Relaxed surfaces of SnTiVO6 (P42nm)

Miller indices refer to the conventional cell with roughly a = 4.6 Å, c = 9.1 Å. A slab's termination, or an adsorbate's site, needn't be the most stable one. Unless it was free, the lattice is the bulk crystal's, which may come from another functional.

A (110) slab with O2H added as an adsorbate (1 H, 38 O, 6 Sn, 6 Ti and 6 V atoms, net moment 3 μB), relaxed in r2SCAN+U with the first 18 atoms held:
57
Lattice="6.5033 0 0 0 9.1722 0 0 0 23.8973" pbc="T T F"
O 6.496 0.088 6.155
O 6.49 2.842 6.241
O 6.498 6.143 6.231
V 0.002 1.424 7.184
O 1.983 1.577 7.243
O 1.977 7.629 7.22
O 4.513 7.633 7.219
O 4.498 1.574 7.253
O 2.027 4.505 7.291
O 4.456 4.513 7.277
Ti 6.491 7.584 7.253
Sn 6.495 4.536 7.464
V 3.24 6.103 7.509
Sn 3.241 9.17 7.479
Ti 3.251 3.091 7.604
O 6.502 0.115 8.632
O 6.488 2.977 8.783
O 6.494 6.184 8.81
O 3.258 3.063 9.405
O 3.256 6.202 9.389
O 3.259 9.161 9.476
V 3.243 1.474 10.646
Sn 6.489 0.066 10.682
O 1.39 1.613 10.661
O 5.105 1.628 10.705
Ti 0.007 3.146 10.685
O 1.236 4.627 10.693
O 5.27 4.626 10.734
V 6.502 6.184 10.674
O 1.294 7.644 10.681
O 5.201 7.627 10.718
Sn 3.254 4.664 10.757
Ti 3.234 7.628 10.779
O 3.24 0.026 11.896
O 3.196 3.005 11.971
O 3.219 6.226 12.118
O 0.078 2.959 12.621
O 0.064 6.208 12.581
O 0.012 0.113 12.752
Ti 3.317 3.092 13.751
O 4.511 4.517 13.816
Sn 3.268 0.01 13.878
Sn 0.059 4.568 13.878
Ti 0.026 7.638 14.048
O 4.516 1.595 14.119
O 1.971 7.657 14.071
O 4.551 7.656 14.07
V 0.065 1.466 14.202
O 2.001 1.572 14.162
O 2.097 4.537 14.154
V 3.284 6.1 14.205
O 6.492 2.887 15.138
O 0.003 0.107 15.206
O 6.412 6.168 15.152
H 4.986 6.074 15.924
O 3.046 6.6 15.939
O 4.071 5.625 16.05

A (110) slab with O2H added as an adsorbate (1 H, 38 O, 6 Sn, 6 Ti and 6 V atoms, net moment 3 μB), relaxed in r2SCAN+U with the first 18 atoms held:
57
Lattice="6.5033 0 0 0 9.1722 0 0 0 23.8973" pbc="T T F"
O 6.496 0.088 6.155
O 6.49 2.842 6.241
O 6.498 6.143 6.231
V 0.002 1.424 7.184
O 1.983 1.577 7.243
O 1.977 7.629 7.22
O 4.513 7.633 7.219
O 4.498 1.574 7.253
O 2.027 4.505 7.291
O 4.456 4.513 7.277
Ti 6.491 7.584 7.253
Sn 6.495 4.536 7.464
V 3.24 6.103 7.509
Sn 3.241 9.17 7.479
Ti 3.251 3.091 7.604
O 6.502 0.115 8.632
O 6.488 2.977 8.783
O 6.494 6.184 8.81
O 3.25 3.06 9.405
O 3.247 6.203 9.384
O 3.243 9.168 9.477
Sn 0 0.063 10.684
V 3.251 1.48 10.66
O 1.386 1.624 10.683
O 5.099 1.615 10.691
Ti 6.501 3.145 10.688
O 1.23 4.627 10.716
O 5.265 4.625 10.717
Sn 3.249 4.663 10.744
V 6.5 6.182 10.679
O 1.298 7.632 10.695
O 5.197 7.638 10.693
Ti 3.25 7.646 10.762
O 3.231 0.025 11.906
O 3.233 3.019 11.975
O 3.26 6.221 12.101
O 6.495 2.957 12.624
O 6.496 6.216 12.58
O 6.497 0.098 12.75
Ti 3.235 3.103 13.764
Sn 3.218 0.026 13.894
Sn 6.482 4.569 13.881
O 2.007 4.534 14.039
O 4.449 4.51 14.003
O 4.485 1.596 14.129
V 3.21 6.123 14.122
O 1.944 7.655 14.123
O 4.505 7.678 14.098
Ti 6.47 7.655 14.053
V 6.484 1.479 14.207
O 1.964 1.594 14.152
O 6.426 6.169 15.143
O 6.472 0.112 15.205
O 6.473 2.881 15.152
O 3.411 6.077 15.884
H 5.286 6.155 16.143
O 4.454 6.151 16.75

A (110) slab (36 O, 6 Sn, 6 Ti and 6 V atoms, net moment 4 μB), relaxed in r2SCAN+U with the first 18 atoms held:
54
Lattice="6.5033 0 0 0 9.1722 0 0 0 23.8973" pbc="T T F"
O 6.496 0.088 6.155
O 6.49 2.842 6.241
O 6.498 6.143 6.231
V 0.002 1.424 7.184
O 1.983 1.577 7.243
O 1.977 7.629 7.22
O 4.513 7.633 7.219
O 4.498 1.574 7.253
O 2.027 4.505 7.291
O 4.456 4.513 7.277
Ti 6.491 7.584 7.253
Sn 6.495 4.536 7.464
V 3.24 6.103 7.509
Sn 3.241 9.17 7.479
Ti 3.251 3.091 7.604
O 6.502 0.115 8.632
O 6.488 2.977 8.783
O 6.494 6.184 8.81
O 3.25 3.041 9.406
O 3.248 6.207 9.374
O 3.24 0.012 9.477
Sn 0.003 0.064 10.701
V 3.256 1.49 10.701
O 1.393 1.624 10.699
O 5.096 1.611 10.701
Ti 0.003 3.153 10.699
O 1.232 4.625 10.699
Sn 3.249 4.644 10.701
O 5.263 4.627 10.702
V 6.496 6.178 10.7
O 1.301 7.634 10.7
O 5.195 7.639 10.7
Ti 3.248 7.688 10.701
O 3.241 0.012 11.925
O 3.247 3.04 11.995
O 3.248 6.207 12.028
O 6.491 2.977 12.617
O 6.497 6.184 12.591
O 0.001 0.114 12.768
Ti 3.244 3.091 13.798
Sn 6.493 4.536 13.935
V 3.241 6.104 13.893
Sn 3.246 9.17 13.923
O 4.502 1.575 14.149
O 2.025 4.503 14.111
O 4.454 4.515 14.124
Ti 6.492 7.585 14.147
V 6.501 1.424 14.216
O 1.987 1.575 14.16
O 1.983 7.627 14.185
O 4.518 7.634 14.18
O 6.498 0.089 15.245
O 6.492 2.842 15.159
O 6.5 6.143 15.168
